Relaxed structures: In0.875Ga0.125As/Al0.625Ga0.375As0.25Sb0.75 on In0.375Al0.625As(001)

Each layer is strained to the substrate's lattice, and an alloy is one quasirandom cell.

Bulk In0.875Ga0.125As, strained in its (001) plane (In0.875Ga0.125As), relaxed in r2SCAN+rVV10:
{"group": "C2", "cell": {"a": 11.646, "b": 11.646, "c": 12.512, "beta": 90.0}, "sites": [["As", "2a", 0, 0.2513, 0], ["As", "2a", 0, 0.7499, 0], ["As", "2b", 0, 0.2496, 0.5], ["As", "2b", 0, 0.7387, 0.5], ["As", "4c", 0.0006, 0.9997, 0.252], ["As", "4c", 0.0057, 0.5059, 0.2579], ["As", "4c", 0.2431, 0.7449, 0.2598], ["As", "4c", 0.2442, 0.5057, 0.4925], ["As", "4c", 0.2492, 0.4995, 0.998], ["As", "4c", 0.2499, 0.2499, 0.25], ["Ga", "4c", 0.1226, 0.6251, 0.3775], ["In", "4c", 0.1225, 0.6245, 0.8726], ["In", "4c", 0.1244, 0.3775, 0.1271], ["In", "4c", 0.1247, 0.8727, 0.6228], ["In", "4c", 0.1254, 0.8727, 0.1276], ["In", "4c", 0.1255, 0.3772, 0.6226], ["In", "4c", 0.1276, 0.1244, 0.3773], ["In", "4c", 0.1277, 0.1256, 0.8726]]}

A superlattice of the two layers (17 Al, 31 As, 10 Ga, 21 In and 17 Sb atoms), relaxed in r2SCAN:
96
Lattice="8.235 0 0 0 8.235 0 0 0 37.3783" pbc="T T T"
In 0.007 0.003 0.637
In 0.037 4.113 0.611
In 4.123 0.004 0.848
Ga 4.086 4.113 0.802
As 2.107 4.102 2.239
As 6.132 4.112 2.164
As 2.002 0.014 2.328
As 6.246 0.002 2.313
In 6.195 2.096 3.848
In 6.195 6.135 3.834
In 2.047 2.08 3.916
In 2.047 6.154 3.861
As 4.13 6.171 5.421
As 4.151 2.06 5.468
As 8.208 2.07 5.506
As 8.228 6.159 5.46
In 4.148 4.137 7.045
In 4.148 8.21 7.043
In 8.209 4.136 7.085
In 8.206 8.21 7.082
As 2.08 0 8.625
As 2.073 4.115 8.602
As 6.166 4.214 8.705
As 6.154 8.132 8.727
In 2.091 2.075 10.206
In 6.157 2.069 10.2
In 2.085 6.158 10.202
Ga 6.157 6.156 10.206
As 8.139 6.169 11.65
As 0.003 2.056 11.748
As 4.219 6.081 11.738
As 4.128 2.155 11.837
Ga 4.159 4.141 13.277
In 8.204 4.14 13.297
In 4.137 8.21 13.274
In 8.216 8.204 13.286
As 2.17 4.147 14.727
As 6.072 4.123 14.828
As 2.066 8.212 14.841
As 6.169 8.23 14.883
In 2.092 2.096 16.358
In 6.141 2.06 16.45
In 2.094 6.142 16.409
In 6.141 6.175 16.46
As 0.031 2.065 17.976
As 0.022 6.171 17.996
As 4.081 2.043 18.074
As 4.093 6.191 18.098
Ga 8.232 4.114 19.345
Al 0.096 0.004 19.359
Al 4.115 4.112 19.412
Al 4.008 0.004 19.481
As 2.002 0 20.931
Sb 6.22 0.003 20.926
Sb 2.015 4.117 20.967
Sb 6.214 4.115 20.998
Al 1.949 1.95 22.448
Al 1.949 6.284 22.452
Al 6.303 2.022 22.58
Al 6.301 6.213 22.579
As 0.051 2.016 24.019
Sb 4.086 2.015 23.995
As 0.049 6.216 24.023
Sb 4.086 6.22 24.004
Ga 0.033 4.111 25.378
Ga 0.068 0.003 25.492
Ga 4.108 4.111 25.523
Al 3.998 0.006 25.659
Sb 6.22 4.115 27.049
As 1.998 0.009 27.057
Sb 6.203 0.002 27.068
Sb 2.029 4.119 27.055
Ga 2.022 1.971 28.548
Al 2.027 6.292 28.544
Ga 6.193 2.048 28.662
Al 6.197 6.189 28.677
Sb 0.031 2.006 30.227
Sb 4.07 2.016 30.187
Sb 0.041 6.232 30.247
Sb 4.067 6.226 30.207
Ga 0.035 4.113 31.732
Al 4.087 4.116 31.757
Al 0.095 0.004 31.931
Al 4.003 0.007 31.906
Sb 6.205 4.118 33.32
As 2.05 0.002 33.429
Sb 6.164 0.002 33.423
Sb 2.036 4.115 33.376
Al 1.989 1.977 34.911
Al 1.989 6.258 34.91
Al 6.264 2.092 34.992
Al 6.262 6.146 34.996
As 0.032 2.043 36.375
As 0.033 6.191 36.38
Sb 4.103 2.127 36.493
Sb 4.1 6.108 36.5
